Relaxed structures from a DFT study of W on Al's site in GaAl7N8 (Cm)

They can include metastable forms and reference structures, such as a clean host or a free molecule. Learned potentials proposed many of the starting structures, and made any amorphous part.

A periodic cell (Al27Ga4N32W, charge -1, atomic moments summing to 3.1 μB), relaxed in r2SCAN:
64
Lattice="-5.0094 -6.2314 -5.3961 5.0094 -6.2314 5.3961 -5.0098 -6.2314 5.3975" pbc="T T T"
Al -5.027 -7.781 -2.73
N -4.392 -9.365 -1.867
Al -2.503 -9.351 -1.825
Al -2.412 -6.291 -1.772
Al -2.473 -3.105 -1.801
N -4.245 -6.502 -1.631
N -6.948 -9.336 -0.014
Ga -5.006 -9.32 -0.028
N -1.919 -9.341 -0.019
N -1.912 -6.238 0.033
N -1.896 -3.127 0.007
Ga -0.029 -12.454 0.07
N 0.674 -10.808 0.779
Al -7.485 -10.9 0.877
N -4.443 -10.937 0.886
Al -2.553 -10.903 0.86
Al -2.517 -7.795 0.911
N 0.608 -7.817 0.913
Al -2.498 -4.679 0.911
N 0.617 -4.645 0.919
N 0.635 -1.623 0.899
N -4.402 -7.764 0.956
N -1.93 -14.054 2.692
N -6.869 -14.048 2.68
Al -4.985 -14.034 2.669
N -6.929 -10.929 2.702
Al -4.997 -10.917 2.687
N -2.124 -10.866 2.663
Al -5.016 -7.78 2.716
N -1.908 -7.792 2.706
Al -0.006 -7.773 2.689
N -1.904 -4.68 2.707
Al -0.007 -4.673 2.693
W -0.053 -11.146 2.788
N -4.42 -15.573 3.574
Al -2.523 -15.591 3.592
N -4.399 -12.48 3.552
Al -2.48 -12.465 3.584
N -4.46 -9.347 3.6
Al -2.555 -9.328 3.6
N 0.687 -9.225 3.573
N -4.4 -6.239 3.583
Al -2.509 -6.234 3.602
N 0.587 -6.216 3.576
Al 2.487 -6.238 3.573
Ga -0.014 -9.405 5.344
Al -5.017 -15.548 5.363
Ga -4.988 -12.462 5.397
N -1.928 -12.483 5.412
Al -0.009 -12.451 5.416
Al -5.007 -9.358 5.399
N -1.969 -9.351 5.388
Al 0.001 -6.25 5.375
N -1.9 -6.241 5.393
N 3.019 -6.239 5.374
Al -2.511 -14.034 6.302
Al -2.503 -10.913 6.292
Al -2.494 -7.794 6.296
N 0.602 -7.774 6.293
Al 2.486 -7.802 6.291
N 0.629 -10.944 6.351
N -1.892 -14.015 8.087
N -1.899 -10.915 8.089
Al 0.002 -10.916 8.115

A periodic cell (Al27Ga4N32W, charge -3), relaxed in r2SCAN:
64
Lattice="-5.0094 -6.2314 -5.3961 5.0094 -6.2314 5.3961 -5.0098 -6.2314 5.3975" pbc="T T T"
Al -5.032 -7.683 -2.748
N -4.426 -9.34 -1.912
Al -2.557 -9.315 -1.864
Al -2.531 -6.214 -1.784
Al -2.472 -3.137 -1.776
N -4.386 -6.316 -1.669
N -2.059 -9.234 -0.094
N -6.812 -9.274 -0.025
Ga -4.89 -9.295 -0.038
N -1.957 -6.205 0.031
Ga -0.012 -6.219 -0.002
N -1.901 -3.145 0.043
Al -0.002 -3.142 0.011
Al -0.132 -9.312 0.091
Ga -0.185 -12.492 0.189
Al -7.145 -10.885 0.901
N -4.388 -10.928 0.888
Al -2.295 -10.899 0.894
Al -2.544 -7.758 0.922
N 0.636 -7.755 0.882
Al -2.534 -4.675 0.943
N 0.603 -4.653 0.92
N 0.655 -1.695 0.901
N -4.407 -7.724 0.996
W 0.094 -10.894 2.114
Al -0.045 -7.937 2.64
N -6.923 -13.99 2.685
Al -5.036 -14.025 2.727
N -1.939 -14.044 2.703
Al -4.882 -10.911 2.704
N -1.952 -7.779 2.719
N -1.947 -4.672 2.737
Al -0.041 -4.682 2.689
N -6.789 -10.914 2.755
N -2.094 -10.918 2.768
Al -5.02 -7.771 2.761
N 0.53 -6.266 3.509
Al 2.413 -6.27 3.532
N -4.471 -15.561 3.64
Al -2.544 -15.576 3.648
N -4.39 -12.492 3.578
Al -2.488 -12.479 3.611
Al -2.519 -9.354 3.599
N -4.428 -9.333 3.625
N 0.692 -9.303 3.666
N -4.442 -6.23 3.67
Al -2.527 -6.229 3.66
N 2.809 -6.339 5.31
N -1.907 -12.459 5.423
Al -0.006 -12.456 5.435
N -1.953 -9.356 5.404
Ga -0.01 -9.381 5.403
N -1.794 -6.267 5.394
Al 0.123 -6.27 5.359
N -3.893 -16.899 6.049
Al -2.492 -14.031 6.293
Al -2.517 -10.908 6.297
Al -2.493 -7.778 6.288
Al 2.442 -7.833 6.316
N 0.59 -10.945 6.395
N 0.574 -7.801 6.364
N -1.902 -14.042 8.087
N -1.933 -10.914 8.098
Al -0.027 -10.91 8.182

A periodic cell (Al27Ga4N32W, charge -2, atomic moments summing to 0.7 μB), relaxed in r2SCAN:
64
Lattice="-5.0094 -6.2314 -5.3961 5.0094 -6.2314 5.3961 -5.0098 -6.2314 5.3975" pbc="T T T"
Al -5.026 -7.695 -2.749
N -4.404 -9.329 -1.887
Al -2.531 -9.329 -1.838
Al -2.517 -6.217 -1.784
Al -2.491 -3.135 -1.783
N -4.389 -6.283 -1.706
N -6.839 -9.285 -0.031
Ga -4.915 -9.305 -0.028
N -1.968 -9.29 -0.049
Al -0.055 -9.284 -0.017
N -1.958 -6.225 0.025
Ga -0.014 -6.225 0.007
N -1.906 -3.155 0.03
Al -0.006 -3.15 0.005
Ga -0.18 -12.51 0.182
Al -7.214 -10.874 0.896
N -4.375 -10.929 0.896
Al -2.354 -10.949 0.899
Al -2.521 -7.78 0.928
N 0.615 -7.785 0.91
Al -2.529 -4.685 0.934
N 0.607 -4.66 0.922
N 0.651 -1.7 0.902
N -4.391 -7.733 0.979
W 0.024 -10.942 2.185
N -6.92 -13.998 2.701
Al -5.032 -14.014 2.707
N -1.93 -14.037 2.694
N -6.815 -10.915 2.739
Al -4.907 -10.908 2.705
N -1.931 -7.784 2.725
Al -0.025 -7.845 2.696
N -1.933 -4.674 2.727
Al -0.029 -4.662 2.692
N -2.074 -10.906 2.776
Al -5.019 -7.771 2.753
Al 2.432 -6.265 3.536
N 0.544 -6.231 3.534
N -4.44 -15.555 3.593
Al -2.52 -15.573 3.617
N -4.393 -12.487 3.58
Al -2.497 -12.482 3.615
N -4.428 -9.334 3.618
Al -2.526 -9.343 3.62
N 0.663 -9.286 3.648
N -4.436 -6.226 3.667
Al -2.525 -6.227 3.653
N 2.836 -6.35 5.31
N -1.907 -12.467 5.42
Al 0 -12.457 5.423
N -1.954 -9.353 5.414
Ga -0.012 -9.375 5.402
N -1.826 -6.251 5.404
Al 0.095 -6.255 5.372
N -3.984 -16.849 6.1
Al -2.494 -14.033 6.297
Al -2.512 -10.909 6.301
Al -2.496 -7.783 6.299
Al 2.442 -7.844 6.306
N 0.595 -10.948 6.376
N 0.572 -7.787 6.35
N -1.904 -14.042 8.083
N -1.921 -10.914 8.1
Al -0.017 -10.917 8.158

A periodic cell (Al27Ga4N32W, charge -2, atomic moments summing to 2.4 μB), relaxed in r2SCAN:
64
Lattice="-5.0094 -6.2314 -5.3961 5.0094 -6.2314 5.3961 -5.0098 -6.2314 5.3975" pbc="T T T"
Al -5.03 -7.728 -2.741
N -4.389 -9.333 -1.883
Al -2.509 -9.343 -1.826
Al -2.487 -6.236 -1.778
Al -2.484 -3.115 -1.793
N -4.362 -6.322 -1.68
N -6.846 -9.291 -0.044
Ga -4.928 -9.311 -0.027
N -1.932 -9.332 -0.028
Al -0.005 -9.301 0.005
Al -5.007 -6.238 0.045
N -1.95 -6.234 0.03
Ga -0.009 -6.221 0.012
N -1.903 -3.147 0.023
Al -0.003 -3.122 0.006
Ga -0.14 -12.425 0.206
Al -2.412 -10.966 0.909
Al -7.293 -10.874 0.871
N -4.389 -10.929 0.897
Al -2.505 -7.8 0.927
N 0.622 -7.779 0.914
Al -2.522 -4.683 0.925
N 0.611 -4.641 0.916
N 0.654 -1.657 0.904
N -4.379 -7.748 0.978
W -0.02 -11.029 2.36
N -6.911 -14.011 2.703
Al -5.026 -14.017 2.703
N -1.932 -14.042 2.691
N -6.854 -10.916 2.723
Al -4.934 -10.905 2.701
Al -5.015 -7.767 2.748
N -1.925 -7.786 2.724
Al -0.018 -7.823 2.693
N -1.927 -4.673 2.717
Al -0.024 -4.657 2.688
N -2.124 -10.906 2.774
Al 2.44 -6.259 3.526
N 0.549 -6.216 3.529
N -4.435 -15.552 3.585
Al -2.525 -15.578 3.606
N -4.411 -12.485 3.58
Al -2.515 -12.492 3.61
N -4.441 -9.331 3.618
Al -2.538 -9.333 3.621
N 0.68 -9.237 3.643
N -4.43 -6.226 3.647
Al -2.526 -6.226 3.644
N 2.852 -6.326 5.296
N -1.905 -12.469 5.411
Ga -0.006 -9.362 5.394
N -1.951 -9.347 5.408
N -1.825 -6.252 5.397
Al 0.084 -6.25 5.365
N -4.047 -16.9 6.08
Al -2.494 -14.039 6.29
Al -2.506 -10.905 6.294
Al -2.489 -7.777 6.299
N 0.583 -7.775 6.347
Al 2.456 -7.827 6.291
N 0.6 -10.945 6.36
N -1.893 -14.033 8.07
N -1.912 -10.913 8.088
Al -0.009 -10.914 8.151

A periodic cell (Al27Ga4N32W, atomic moments summing to 0.9 μB), relaxed in r2SCAN:
64
Lattice="-5.0094 -6.2314 -5.3961 5.0094 -6.2314 5.3961 -5.0098 -6.2314 5.3975" pbc="T T T"
Al -5.046 -7.851 -2.702
N -4.392 -9.377 -1.847
Al -2.501 -9.35 -1.815
Al -2.523 -6.27 -1.775
Al -2.447 -3.063 -1.769
N -4.4 -6.424 -1.712
N -6.958 -9.337 -0.015
Ga -5.009 -9.349 -0.01
N -1.924 -9.342 -0.012
N -1.948 -6.233 0.01
N -1.885 -3.114 0.02
N 0.638 -10.893 0.715
Al -7.508 -10.905 0.85
N -4.405 -10.936 0.927
Al -2.492 -10.899 0.912
N -4.399 -7.779 0.935
Al -2.515 -7.795 0.902
N 0.598 -7.834 0.919
Al -2.514 -4.672 0.895
N 0.607 -4.648 0.924
N 0.599 -1.583 0.92
N -6.903 -14.021 2.694
Al -5.009 -14.006 2.698
N -1.922 -14.033 2.694
N -6.995 -10.906 2.697
Al -5.037 -10.911 2.698
N -1.877 -10.9 2.7
W 0.356 -10.841 2.739
Al -5.003 -7.797 2.695
N -1.917 -7.789 2.698
Al -0.035 -7.723 2.686
N -1.919 -4.67 2.697
Al -0.021 -4.67 2.692
N -4.391 -6.242 3.532
N -4.43 -15.57 3.566
Al -2.532 -15.578 3.587
N -4.391 -12.455 3.559
Al -2.472 -12.453 3.592
N -4.435 -9.359 3.596
Al -2.51 -9.36 3.584
Al -2.503 -6.231 3.594
N 0.582 -6.201 3.586
Al 2.481 -6.223 3.578
N 0.677 -9.139 3.671
Ga 4.957 -6.266 5.342
Al -5.041 -15.564 5.351
Ga -5.012 -12.461 5.393
N -1.925 -12.469 5.409
Al -0.031 -12.499 5.431
Al -4.994 -9.354 5.406
N -1.989 -9.342 5.402
N -1.89 -6.239 5.388
Al 0.013 -6.229 5.392
N 3.019 -6.24 5.381
Ga -0.053 -9.324 5.456
Al -2.516 -14.031 6.302
Al -2.517 -10.912 6.301
N 0.598 -10.941 6.299
Al -2.517 -7.771 6.304
Al 2.49 -7.794 6.301
N 0.606 -7.744 6.33
N -1.886 -14.001 8.088
N -1.9 -10.908 8.09
Al -0.004 -10.91 8.09

A periodic cell (Al27Ga4N32W, atomic moments summing to 2.4 μB), relaxed in r2SCAN:
64
Lattice="-5.0094 -6.2314 -5.3961 5.0094 -6.2314 5.3961 -5.0098 -6.2314 5.3975" pbc="T T T"
Al -5.015 -7.816 -2.687
N -4.388 -9.371 -1.852
Al -2.498 -9.35 -1.817
Al -2.52 -6.251 -1.794
Al -2.421 -3.087 -1.769
N -4.403 -6.32 -1.746
N -6.953 -9.338 -0.012
Ga -5.009 -9.341 -0.021
N -1.931 -9.343 -0.018
Al -0.02 -9.331 0.027
Al -5.008 -6.248 0.018
N -1.958 -6.227 0.005
Ga -0.009 -6.22 0.003
N -1.883 -3.112 0.033
Al 0.012 -3.123 0.017
Al -7.442 -10.92 0.86
N -4.429 -10.939 0.908
Al -2.539 -10.891 0.879
N -4.398 -7.775 0.927
Al -2.513 -7.794 0.9
N 0.631 -7.793 0.901
Al -2.506 -4.671 0.912
N 0.617 -4.642 0.923
N 0.612 -1.592 0.925
W -0.004 -10.726 2.588
N -6.913 -14.02 2.691
Al -5.018 -14.015 2.713
N -1.905 -14.03 2.709
N -6.948 -10.905 2.698
Al -5.017 -10.913 2.698
N -2.041 -10.924 2.709
Al -5.005 -7.791 2.689
N -1.92 -7.786 2.697
Al -0.018 -7.817 2.668
N -1.906 -4.669 2.705
Al -0.006 -4.684 2.696
N -4.383 -6.242 3.532
N -4.435 -15.568 3.598
Al -2.532 -15.581 3.594
N -4.411 -12.463 3.566
Al -2.521 -12.497 3.617
N -4.447 -9.347 3.603
Al -2.544 -9.325 3.593
Al -2.49 -6.231 3.589
N 0.584 -6.237 3.577
Al 2.482 -6.232 3.579
N 0.716 -9.211 3.693
Ga -5.025 -6.288 5.339
N -1.903 -12.464 5.402
N -1.96 -9.349 5.391
N -1.881 -6.254 5.381
Al 0.016 -6.248 5.378
N 3.045 -6.229 5.39
Ga -0.009 -9.334 5.466
N -4.307 -17.151 6.12
Al -2.497 -14.019 6.301
Al -2.504 -10.914 6.301
N 0.609 -10.943 6.328
Al -2.504 -7.783 6.298
Al 2.505 -7.788 6.314
N 0.618 -7.743 6.344
N -1.885 -14.008 8.093
N -1.899 -10.911 8.093
Al -0.001 -10.904 8.108

A periodic cell (Al27Ga4N32W, charge +2, atomic moments summing to 0.9 μB), relaxed in r2SCAN:
64
Lattice="-5.0094 -6.2314 -5.3961 5.0094 -6.2314 5.3961 -5.0098 -6.2314 5.3975" pbc="T T T"
Al -5.033 -7.87 -2.723
N -4.377 -9.36 -1.834
Al -2.486 -9.357 -1.808
N -4.426 -6.302 -1.77
Al -2.444 -6.264 -1.786
Al -2.415 -3.083 -1.781
N -1.958 -12.459 -0.002
N -1.908 -9.351 0.004
N -6.97 -9.339 -0.008
Ga -5.014 -9.345 -0.005
N -1.962 -6.236 0.006
Ga -0.004 -6.218 0.004
N -1.898 -3.112 0.012
Al 0.008 -3.123 0.009
Al -7.439 -10.91 0.87
N -4.408 -10.939 0.93
Al -2.526 -10.905 0.867
N 0.645 -10.847 0.875
N -4.392 -7.77 0.93
Al -2.506 -7.798 0.907
N 0.61 -7.822 0.917
Al -2.494 -4.67 0.909
N 0.615 -4.638 0.926
N 0.617 -1.582 0.919
N -6.905 -14.023 2.7
Al -5.003 -14.019 2.691
N -1.904 -14.023 2.702
N -6.966 -10.91 2.706
Al -5.023 -10.905 2.701
N -1.869 -10.908 2.71
W 0.095 -10.917 2.724
Al -5.003 -7.788 2.699
N -1.906 -7.799 2.702
Al -0.025 -7.715 2.673
N -1.897 -4.67 2.699
Al 0 -4.673 2.702
N -4.378 -6.225 3.546
N -4.415 -15.574 3.58
Al -2.515 -15.588 3.587
N -4.397 -12.456 3.552
Al -2.521 -12.506 3.624
N -4.431 -9.352 3.599
Al -2.54 -9.315 3.619
N 0.649 -9.277 3.554
Al -2.485 -6.225 3.59
N 0.598 -6.22 3.599
Al 2.498 -6.222 3.582
Al -5.03 -15.528 5.348
Ga -5.034 -6.274 5.348
N -1.908 -12.464 5.401
N -1.96 -9.347 5.395
N -1.899 -6.239 5.391
Al 0.006 -6.231 5.389
Al -0.021 -12.482 5.475
Ga -0.026 -9.334 5.458
Al -2.506 -14.021 6.307
Al -2.508 -10.909 6.309
N 0.618 -10.937 6.305
Al -2.499 -7.78 6.304
Al 2.507 -7.79 6.302
N 0.62 -7.748 6.311
N -1.892 -14.007 8.096
N -1.892 -10.908 8.093
Al 0.001 -10.902 8.095

A periodic cell (Al27Ga4N32W, charge -2, atomic moments summing to 3.7 μB), relaxed in r2SCAN:
64
Lattice="-5.0094 -6.2314 -5.3961 5.0094 -6.2314 5.3961 -5.0098 -6.2314 5.3975" pbc="T T T"
Al -5.012 -7.811 -2.689
N -4.378 -9.372 -1.846
Al -2.493 -9.368 -1.795
N -4.452 -6.271 -1.755
Al -2.539 -6.277 -1.783
N -6.93 -9.232 -0.137
Al -4.995 -12.461 0.012
Ga -5.027 -9.397 0.024
N -1.907 -9.34 -0.013
Al -5.026 -6.262 0.035
Ga -0.029 -6.247 -0.016
Al -0.009 -3.13 -0.006
N -1.978 -6.292 0.052
N -1.913 -3.088 0.051
N -4.266 -10.963 0.91
Al -2.39 -10.915 0.919
N 0.392 -10.886 0.874
N -4.401 -7.788 0.939
Al -2.515 -7.834 0.923
N 0.605 -7.827 0.925
Al -2.5 -4.685 0.878
N 0.6 -4.658 0.915
N 0.612 -1.613 0.927
W -7.445 -10.887 1.217
N -6.889 -14.06 2.733
Al -5.002 -14.021 2.708
N -1.891 -14.018 2.684
Al -4.965 -10.918 2.697
Al 0.042 -10.921 2.705
Al -5.001 -7.814 2.712
N -1.891 -7.828 2.691
Al -0.002 -7.805 2.706
N -1.899 -4.685 2.676
Al -0.004 -4.686 2.696
N -1.878 -10.914 2.753
N -6.741 -10.938 3.191
Al -2.512 -15.583 3.55
N -4.372 -6.247 3.543
N -4.414 -15.59 3.579
N -4.339 -12.495 3.57
Al -2.46 -12.484 3.63
Al -2.487 -9.355 3.628
N -4.373 -9.342 3.61
N 0.598 -9.342 3.602
Al 2.504 -9.337 3.611
Al -2.477 -6.253 3.574
N 0.606 -6.237 3.582
Al 2.498 -6.233 3.599
N -1.835 -6.367 5.28
Al -5.013 -15.571 5.381
N -1.913 -12.472 5.445
N -1.971 -9.36 5.442
Ga -0.028 -9.347 5.426
Ga -5.009 -6.267 5.38
N 3.055 -6.26 5.38
Al -2.508 -14.08 6.333
N 0.612 -10.953 6.324
Al -2.515 -10.922 6.319
N 0.619 -7.764 6.335
Al 2.504 -7.782 6.311
Al -2.502 -7.739 6.33
N -1.878 -13.995 8.132
N -1.893 -10.921 8.108
Al 0.006 -10.921 8.103

A periodic cell (Al27Ga4N32W, charge -3), relaxed in r2SCAN:
64
Lattice="-5.0094 -6.2314 -5.3961 5.0094 -6.2314 5.3961 -5.0098 -6.2314 5.3975" pbc="T T T"
Al -5.046 -7.838 -2.637
N -4.394 -9.357 -1.772
Al -2.494 -9.358 -1.735
N -4.461 -6.289 -1.744
Al -2.584 -6.272 -1.732
N -1.752 -9.289 -0.025
Al -5.054 -6.301 0.037
Ga -0.087 -6.21 0.014
Al -0.061 -3.153 0.016
N -2.028 -6.25 0.056
N -1.964 -3.123 0.07
Al -5.029 -12.276 0.154
Ga -4.976 -9.645 0.191
W -7.072 -10.864 0.899
Al -2.057 -10.915 0.943
Al -2.512 -7.866 0.911
N -4.41 -7.812 0.921
Al -2.573 -4.689 0.926
N -3.846 -11.009 1.02
N 0.321 -10.939 0.973
N 0.503 -7.71 1.03
N 0.545 -4.646 0.975
N 0.558 -1.666 0.973
Al -5.032 -10.933 2.525
N -6.973 -14.014 2.717
Al -5.08 -13.98 2.681
N -1.934 -14.016 2.712
Al -5.062 -7.863 2.674
N -1.959 -7.842 2.719
N -1.961 -4.684 2.719
Al 0.041 -10.923 2.787
Al -0.072 -7.76 2.785
Al -0.047 -4.667 2.796
N -1.818 -10.916 2.871
N -6.998 -10.922 2.951
N -4.527 -15.582 3.465
Al -2.641 -15.563 3.522
N -4.441 -6.266 3.506
N -4.426 -12.471 3.595
Al -2.533 -12.458 3.629
N -4.464 -9.38 3.624
Al -2.564 -9.392 3.625
N 0.586 -9.316 3.614
Al -2.564 -6.284 3.567
Al 2.445 -6.245 3.649
Al 2.462 -9.331 3.674
N 0.549 -6.218 3.674
N -2.666 -15.464 5.332
N -2.02 -6.429 5.316
Al -4.761 -15.556 5.404
N -2.014 -9.389 5.444
Ga -0.064 -9.322 5.436
Ga -4.952 -6.306 5.386
N 3.144 -6.331 5.357
N -1.952 -12.471 5.452
N 0.547 -10.962 6.309
Al -2.575 -10.928 6.343
Al -2.584 -7.848 6.334
Al 2.464 -7.759 6.317
N 0.576 -7.735 6.322
Al -2.635 -13.963 6.359
N -1.959 -14.035 8.12
N -1.965 -10.934 8.123
Al -0.078 -10.933 8.084

A periodic cell (Al27Ga4N32W, charge -3, atomic moments summing to 1.6 μB), relaxed in r2SCAN:
64
Lattice="-5.0094 -6.2314 -5.3961 5.0094 -6.2314 5.3961 -5.0098 -6.2314 5.3975" pbc="T T T"
Al -5.027 -7.837 -2.649
N -4.359 -9.352 -1.793
N -4.455 -6.28 -1.757
Al -2.514 -3.149 -1.791
Al -2.472 -9.37 -1.739
Al -2.563 -6.285 -1.749
N -1.805 -9.342 0.018
Al -5.033 -6.303 0.034
N -2.015 -6.268 0.049
Ga -0.08 -6.213 0.026
N -1.955 -3.127 0.043
Al -0.051 -3.137 0.027
Al -5.061 -12.355 0.075
Ga -5.027 -9.568 0.159
W -7.185 -10.644 0.794
Al -2.488 -7.853 0.939
N -4.368 -7.788 0.941
Al -2.556 -4.704 0.907
Al -2.263 -10.929 0.963
N 0.45 -10.921 0.969
N 0.556 -4.639 0.97
N 0.573 -1.64 0.96
N -4.064 -11.081 1.059
N 0.474 -7.698 1.059
N -6.956 -14.034 2.73
Al -5.071 -14.006 2.681
N -1.919 -14.03 2.688
Al -5.032 -10.914 2.66
Al 0.026 -10.926 2.749
Al -5.043 -7.848 2.684
N -1.952 -4.694 2.697
N -1.853 -10.927 2.828
N -1.95 -7.838 2.755
Al -0.068 -7.774 2.799
Al -0.042 -4.657 2.79
N -6.893 -10.988 2.952
N -4.567 -15.608 3.435
Al -2.663 -15.577 3.469
N -4.421 -6.266 3.546
N -4.408 -12.498 3.607
Al -2.517 -12.497 3.642
N -4.44 -9.368 3.64
Al -2.542 -9.386 3.647
N 0.601 -9.344 3.606
Al -2.535 -6.266 3.63
N 0.56 -6.216 3.663
Al 2.453 -6.243 3.655
N -2.805 -15.332 5.231
Al -4.782 -15.547 5.399
Ga -0.044 -9.348 5.435
N -1.927 -6.441 5.374
Ga -4.972 -6.259 5.415
N 3.109 -6.285 5.391
N -1.934 -12.477 5.459
N -1.996 -9.401 5.453
N 0.566 -10.976 6.309
Al -2.564 -10.936 6.345
Al -2.557 -7.838 6.346
N 0.583 -7.751 6.317
Al 2.471 -7.774 6.301
Al -2.64 -13.962 6.391
N -1.959 -10.952 8.124
Al -0.074 -10.961 8.078
N -1.939 -14.009 8.154

A periodic cell (Al55Ga8N64W, charge +3), relaxed in r2SCAN:
128
Lattice="-10.0192 -6.2314 0.0014 10.0192 -6.2314 -0.0014 -0.0004 -6.2314 10.7936" pbc="T T T"
N -1.893 -9.357 0.006
N 8.068 -6.222 0.001
N -1.922 -3.11 0.004
Al -2.517 -10.899 0.911
N 0.693 -10.876 0.926
W 2.562 -10.902 0.908
Al -7.532 -7.877 0.944
N -4.4 -7.77 0.927
Al -2.499 -7.802 0.917
N 0.618 -7.824 0.923
Al 7.522 -7.784 0.92
Al 2.487 -7.698 0.943
N 5.619 -7.744 0.927
N -4.426 -4.706 0.923
Al -2.477 -4.673 0.911
Al 2.5 -4.677 0.907
N 5.622 -4.706 0.924
N 0.604 -4.644 0.925
N 0.614 -1.591 0.925
Al -5.01 -10.906 2.704
N -1.887 -10.901 2.693
N 3.124 -10.905 2.704
N -6.904 -7.785 2.7
Al -4.995 -7.8 2.711
N -1.898 -7.798 2.701
Al -0.009 -7.784 2.71
N 3.115 -7.784 2.7
Al 5.022 -7.774 2.713
N 8.121 -7.787 2.702
Al 10.009 -7.8 2.712
Al -4.883 -4.674 2.736
N -1.915 -4.67 2.705
Al -0.003 -4.673 2.708
N 3.109 -4.677 2.694
Al -0.029 -10.904 2.792
Al -2.493 -12.463 3.606
N 0.604 -12.464 3.597
Al -7.498 -9.364 3.609
N -4.416 -9.352 3.597
Al -2.518 -9.345 3.6
N 0.637 -9.347 3.559
N 5.605 -9.337 3.601
Al 7.522 -9.339 3.606
N -4.382 -6.242 3.567
Al -2.473 -6.241 3.611
N 0.594 -6.233 3.595
Al 2.495 -6.213 3.604
N 5.637 -6.225 3.559
N 0.627 -3.115 3.559
Al 2.48 -12.542 3.655
Al 2.504 -9.267 3.66
Ga -5.003 -12.461 5.397
N -1.895 -12.463 5.396
Al 0.001 -12.466 5.418
N 3.068 -12.457 5.402
N 3.123 -9.352 5.405
N -6.904 -9.342 5.4
Al -4.996 -9.347 5.399
N -1.951 -9.347 5.392
Ga -0.008 -9.345 5.417
Al 5.034 -9.345 5.413
N 8.07 -9.347 5.398
Ga -4.994 -6.232 5.415
N -1.894 -6.232 5.403
Al 0.009 -6.229 5.4
N 3.061 -6.235 5.395
Ga 0.001 -3.117 5.4
Al -2.494 -14.018 6.302
N 0.628 -13.99 6.319
Al 2.517 -14.024 6.302
Al -7.504 -10.901 6.283
N -4.389 -10.872 6.316
Al -2.497 -10.909 6.298
N 0.622 -10.936 6.318
Al 2.511 -10.901 6.313
N 5.632 -10.872 6.323
Al 7.526 -10.908 6.302
N -4.388 -7.824 6.321
Al -2.495 -7.785 6.301
N 0.629 -7.756 6.318
Al 2.518 -7.792 6.301
N 5.633 -7.817 6.318
N 0.627 -4.705 6.323
N -1.892 -14.023 8.099
Al 0 -14.009 8.085
N 3.123 -14.016 8.101
N -6.897 -10.902 8.098
Al -4.99 -10.906 8.081
N -1.894 -10.91 8.094
Al 0.005 -10.908 8.094
N 3.115 -10.901 8.099
Al 5.016 -10.903 8.097
N 8.126 -10.909 8.1
Al -4.994 -7.779 8.09
N -1.892 -7.779 8.099
Al 0 -7.799 8.081
N 3.123 -7.803 8.099
Al 5.027 -7.802 8.088
Al -0.009 -4.674 8.083
Al 2.483 -15.567 8.892
Al -7.509 -12.477 8.894
N -4.381 -9.347 8.946
Al -2.492 -15.583 8.984
N 0.606 -15.581 8.995
N -4.415 -12.464 8.985
Al -2.498 -12.466 8.973
N 0.623 -12.465 8.96
Al 2.517 -12.453 8.987
N 5.603 -12.462 8.998
Al 7.499 -12.458 8.976
Al 2.492 -9.357 8.983
Al -2.468 -9.346 8.975
N 0.589 -9.345 8.996
N 5.638 -9.348 8.96
N 0.637 -6.229 8.956
Al -0.029 -15.507 10.749
Ga -0.049 -6.328 10.733
N 3.06 -15.58 10.79
N -6.907 -12.462 10.793
Al -4.882 -12.49 10.776
N -1.979 -12.47 10.791
Ga -0.017 -12.45 10.783
N 3.106 -12.46 10.79
Al 5.013 -12.449 10.787
Al -0.008 -9.365 10.787
N 3.053 -9.353 10.784
Ga 5.009 -9.361 10.783
Ga -4.865 -9.318 10.774
